Relaxed point defects in AgAlS2 (I-42d)

Each is one defect in a periodic cell, named by the atoms that it adds and removes. Nearby atoms may have rearranged, and its site needn't be the most stable one. Unless it was free, the lattice is the bulk crystal's, which may come from another functional.

Mg in place of one Al atom (Ag12Al11MgS24, charge +1), loosely relaxed in r2SCAN:
48
Lattice="-8.5951 2.865 -5.1727 -2.865 8.5951 5.1727 2.865 8.5951 -5.1727" pbc="T T T"
Ag -5.739 8.433 -8.025
S -4.201 10.028 -6.754
S -7.361 12.825 -6.644
S -7.152 7.007 -6.414
Mg -5.798 11.371 -5.745
Ag -2.811 8.428 -5.386
Al -0.059 11.429 -5.199
Al -5.79 5.843 -5.034
S -1.315 9.967 -4.05
S -6.783 15.564 -3.991
S -6.912 4.292 -3.861
S 1.136 7.184 -3.919
S -4.54 7.309 -3.844
S -6.496 10.668 -3.47
S -5.01 12.205 -3.53
Al -5.711 2.763 -2.704
Al -0.063 8.678 -2.71
Ag -8.571 5.738 -2.62
Al -0.014 14.285 -2.566
Al -5.551 8.754 -2.451
Ag -2.723 11.371 -2.518
Al -5.851 14.178 -2.505
Ag -2.895 17.215 -2.545
Ag -2.908 5.802 -2.442
Ag -8.716 11.481 -2.279
S -7.129 7.5 -1.446
S -4.259 15.336 -1.448
S -1.434 1.697 -1.276
S -4.352 3.976 -1.343
S -1.418 7.541 -1.279
S -1.47 13.139 -1.298
S -10.045 9.67 -1.226
S -4.186 9.841 -1.079
S -7.252 13.203 -1.096
Ag -5.257 6.113 -0.498
Ag -0.455 5.495 -0.4
Al -8.532 8.532 0
Ag -11.449 11.463 -0.006
Ag -0.115 11.487 0.04
Al -2.882 14.306 0.007
Al -2.767 8.634 0.15
Ag -5.669 11.577 0.102
S -7.326 9.997 1.189
S -1.764 4.244 1.3
S -3.997 7.197 1.367
S -1.62 10.059 1.444
S -4.029 12.957 1.4
Al -2.85 11.498 2.664

Mg in place of one Al atom (Ag12Al11MgS24, charge +3), loosely relaxed in r2SCAN:
48
Lattice="-8.5951 2.865 -5.1727 -2.865 8.5951 5.1727 2.865 8.5951 -5.1727" pbc="T T T"
Ag -5.716 8.403 -7.839
S -4.203 10.078 -6.719
S -7.198 6.937 -6.412
S -7.486 12.285 -5.992
Al -5.724 5.681 -5.221
Ag -2.752 8.776 -5.189
Al -0.033 11.426 -5.172
Mg -5.2 11.596 -5.231
Ag -8.618 14.428 -5.058
S -7.406 10.743 -4.573
S -6.86 4.204 -3.961
S -4.536 7.221 -4.034
S -6.812 15.695 -3.903
S 1.21 7.152 -3.774
S -1.141 10.054 -3.741
S -4.227 13.075 -3.7
Ag -8.387 5.972 -3.194
Al -5.65 2.742 -2.704
Ag -3.089 5.666 -2.598
Al -0.008 14.349 -2.551
Al -0.143 8.449 -2.537
Ag -8.697 11.476 -2.509
Al -5.607 14.35 -2.513
Ag -2.909 17.198 -2.502
Ag -2.783 11.462 -2.439
Al -5.304 7.954 -2.115
S -7.258 7.295 -1.388
S -7.15 13.143 -1.373
S -1.447 1.681 -1.255
S -4.385 3.951 -1.273
S -1.67 7.341 -1.321
S -9.989 9.739 -1.276
S -4.318 9.744 -1.274
S -1.405 13.183 -1.205
S -4.289 15.575 -1.16
Ag -0.101 5.762 -0.055
Ag -5.603 5.898 -0.089
Ag -5.683 11.549 -0.053
Al -8.532 8.579 -0.009
Ag -0.043 17.143 -0.038
Al -2.871 8.643 0.093
Al -2.87 14.361 0.079
S -7.267 9.994 1.165
S -1.761 4.327 1.254
S -1.713 10.109 1.327
S -4.096 12.943 1.337
S -4.045 7.22 1.379
Al -2.936 11.502 2.627

Mg in place of one Al atom (Ag12Al11MgS24, charge +2, atomic moments summing to 0.8 μB), loosely relaxed in r2SCAN:
48
Lattice="-8.5951 2.865 -5.1727 -2.865 8.5951 5.1727 2.865 8.5951 -5.1727" pbc="T T T"
Ag -5.73 8.402 -7.85
S -4.206 10.083 -6.716
S -7.2 6.921 -6.413
S -7.478 12.27 -6.012
Al -5.717 5.682 -5.229
Ag -2.74 8.792 -5.177
Al -0.025 11.431 -5.16
Mg -5.204 11.57 -5.213
Ag -8.619 14.411 -5.076
S -7.398 10.731 -4.572
S -6.839 4.209 -3.95
S -4.547 7.236 -4.044
S -6.809 15.697 -3.918
S 1.191 7.149 -3.784
S -1.13 10.067 -3.733
S -4.227 13.079 -3.723
Ag -8.39 5.955 -3.182
Al -5.646 2.737 -2.684
Ag -3.108 5.669 -2.618
Al -0.146 8.447 -2.543
Ag -8.693 11.484 -2.519
Al -0.007 14.348 -2.533
Al -5.602 14.355 -2.539
Ag -2.915 17.184 -2.499
Ag -2.81 11.452 -2.449
Al -5.294 7.949 -2.113
S -7.261 7.317 -1.394
S -7.147 13.159 -1.389
S -4.375 3.957 -1.263
S -1.673 7.34 -1.336
S -9.984 9.75 -1.271
S -4.327 9.733 -1.261
S -1.449 1.678 -1.25
S -1.408 13.183 -1.204
S -4.301 15.56 -1.158
Ag -0.101 5.752 -0.061
Ag -5.608 5.916 -0.095
Ag -5.681 11.581 -0.056
Al -8.534 8.592 0.007
Ag -0.038 17.145 -0.003
Al -2.866 8.638 0.084
Al -2.872 14.354 0.072
S -7.259 10.007 1.172
S -1.761 4.327 1.279
S -1.722 10.103 1.329
S -4.088 12.941 1.347
S -4.035 7.217 1.38
Al -2.935 11.495 2.632

Mg in place of one Al atom (Ag24Al23MgS48, charge -1), relaxed in r2SCAN:
96
Lattice="-5.7301 5.7301 -10.3454 -8.5951 -8.5951 -5.1727 -8.5951 8.5951 5.1727" pbc="T T T"
S -12.601 -1.459 -14.238
Ag -14.311 -0.026 -12.975
S -12.823 -4.118 -11.738
S -18.633 1.678 -11.667
S -12.903 1.671 -11.654
Ag -11.462 -0.012 -10.326
Al -14.338 2.826 -10.344
Al -8.599 2.868 -10.339
Ag -11.481 5.633 -10.343
Ag -5.738 5.729 -10.325
S -9.766 1.43 -9.051
S -18.826 4.289 -9.131
S -7.457 4.317 -9.058
S -9.833 7.147 -9.116
S -9.785 -4.299 -9.037
S -13.078 -1.357 -8.952
S -15.502 1.413 -9.038
S -13.179 4.253 -9.028
S -15.512 7.149 -9.019
Ag -17.205 2.843 -7.773
Ag -5.744 2.876 -7.807
Al -20.027 5.661 -7.792
Al -8.625 5.788 -7.778
Ag -11.468 8.583 -7.776
Ag -11.472 -2.878 -7.729
Al -14.273 0.026 -7.726
Al -8.598 0.004 -7.746
Ag -11.445 2.848 -7.728
Al -14.335 5.706 -7.743
Ag -17.208 8.592 -7.727
S -7.244 6.987 -6.558
S -10.036 -6.902 -6.452
S -7.15 1.183 -6.484
S -15.78 4.545 -6.453
S -10.026 4.569 -6.473
S -18.635 6.878 -6.477
S -12.897 6.889 -6.462
S -15.761 10.286 -6.458
S -10.022 -1.155 -6.441
S -15.742 -1.144 -6.446
S -12.906 1.229 -6.383
Ag -8.6 -2.885 -5.171
Al -11.462 0.015 -5.155
Al -5.737 0.01 -5.17
Ag -8.604 2.849 -5.17
Ag -2.895 2.868 -5.179
Al -17.215 5.725 -5.167
Al -11.446 5.73 -5.17
Mg -5.736 5.732 -5.171
Ag -14.343 8.579 -5.171
Ag -8.618 8.585 -5.182
Al -11.449 11.45 -5.192
Ag -14.36 2.903 -5.11
S -10.315 -4.305 -3.907
S -12.639 -1.434 -3.882
S -6.911 -1.437 -3.887
S -16.037 1.429 -3.854
S -10.284 1.427 -3.852
S -4.582 1.425 -3.857
S -12.617 4.312 -3.86
S -10.278 7.145 -3.855
S -16.036 7.156 -3.874
S -12.617 10.009 -3.908
S -6.997 4.213 -3.798
Al -11.469 -2.88 -2.604
Al -5.747 -2.88 -2.594
Ag -14.333 -0.016 -2.591
Ag -8.592 -0.008 -2.566
Ag -2.866 0.008 -2.59
Al -5.806 2.835 -2.564
Al -17.209 2.868 -2.574
Al -11.452 2.87 -2.574
Ag -14.329 5.737 -2.589
Al -11.456 8.593 -2.592
Ag -8.57 5.732 -2.544
S -10.024 -1.728 -1.309
S -4.295 -1.716 -1.318
S -12.901 1.688 -1.312
S -15.755 4.031 -1.295
S -10.044 4.029 -1.252
S -4.335 4.017 -1.307
S -12.9 7.434 -1.296
S -10.037 9.764 -1.284
S -7.181 1.64 -1.222
Ag -11.417 0.022 -0.055
Al -8.612 2.845 0.024
Al -14.323 2.851 -0.003
Al -2.907 2.862 -0.014
Ag -11.477 5.75 0.003
Ag -5.735 5.724 -0.019
Al -8.597 8.598 0.002
S -13.156 4.29 1.288
S -7.434 4.297 1.295
S -9.769 7.164 1.298
Al -8.602 5.727 2.589
S -7.173 6.897 3.883

Mg in place of one Al atom (Ag24Al23MgS48, atomic moments summing to 0.8 μB), relaxed in r2SCAN:
96
Lattice="-5.7301 5.7301 -10.3454 -8.5951 -8.5951 -5.1727 -8.5951 8.5951 5.1727" pbc="T T T"
S -12.618 -1.457 -14.24
Ag -14.323 -0.001 -12.993
S -12.837 -4.129 -11.755
S -18.639 1.674 -11.665
S -12.895 1.668 -11.656
Ag -11.464 -0.012 -10.328
Al -14.335 2.824 -10.345
Al -8.596 2.866 -10.343
Ag -11.487 5.653 -10.342
Ag -5.75 5.726 -10.339
S -9.773 1.431 -9.057
S -18.827 4.286 -9.127
S -9.835 7.146 -9.118
S -9.791 -4.307 -9.044
S -15.499 1.403 -9.042
S -13.171 4.251 -9.034
S -7.446 4.306 -9.049
S -15.511 7.15 -9.026
S -13.062 -1.37 -8.949
Al -8.604 -0.005 -7.767
Ag -17.192 2.836 -7.779
Ag -5.731 2.843 -7.803
Al -20.028 5.668 -7.799
Al -14.333 5.704 -7.752
Al -8.621 5.787 -7.783
Ag -11.479 8.581 -7.78
Ag -11.453 -2.867 -7.714
Al -14.269 0.021 -7.727
Ag -11.439 2.866 -7.734
Ag -17.205 8.585 -7.737
S -7.233 7.006 -6.567
S -10.039 -6.909 -6.465
S -15.745 -1.156 -6.455
S -7.163 1.176 -6.487
S -15.781 4.541 -6.464
S -10.017 4.566 -6.466
S -18.639 6.883 -6.477
S -12.895 6.885 -6.467
S -15.765 10.282 -6.465
S -10.016 -1.168 -6.439
S -12.895 1.232 -6.395
Ag -8.591 -2.873 -5.165
Al -11.469 0.007 -5.155
Al -5.732 0.007 -5.17
Ag -8.595 2.847 -5.166
Ag -2.889 2.88 -5.205
Al -17.217 5.719 -5.179
Al -11.447 5.73 -5.169
Mg -5.733 5.734 -5.179
Ag -14.342 8.571 -5.189
Ag -8.62 8.589 -5.192
Al -11.456 11.453 -5.192
Ag -14.352 2.897 -5.128
S -10.312 -4.301 -3.914
S -12.645 -1.44 -3.878
S -6.905 -1.438 -3.885
S -16.033 1.43 -3.869
S -10.281 1.421 -3.865
S -4.573 1.434 -3.871
S -12.624 4.31 -3.868
S -16.033 7.149 -3.885
S -10.276 7.152 -3.853
S -12.628 9.997 -3.909
S -7.005 4.221 -3.801
Al -11.467 -2.878 -2.594
Al -5.733 -2.881 -2.592
Ag -14.338 -0.007 -2.588
Ag -8.594 -0.017 -2.571
Ag -2.882 0.002 -2.591
Al -5.802 2.834 -2.566
Al -17.205 2.86 -2.58
Al -11.458 2.865 -2.586
Ag -14.331 5.73 -2.588
Al -11.459 8.59 -2.581
Ag -8.582 5.725 -2.537
S -10.019 -1.725 -1.306
S -4.298 -1.711 -1.306
S -12.896 1.686 -1.311
S -15.761 4.033 -1.292
S -10.047 4.025 -1.265
S -4.33 4.03 -1.31
S -12.904 7.424 -1.294
S -10.032 9.766 -1.285
S -7.179 1.633 -1.233
Ag -11.424 0.013 -0.047
Al -8.608 2.843 0.016
Al -14.325 2.851 -0.006
Al -2.903 2.854 -0.023
Ag -11.475 5.734 0.005
Ag -5.742 5.723 -0.006
Al -8.598 8.591 0.001
S -13.154 4.287 1.287
S -7.437 4.294 1.292
S -9.776 7.162 1.296
Al -8.605 5.727 2.586
S -7.174 6.9 3.881
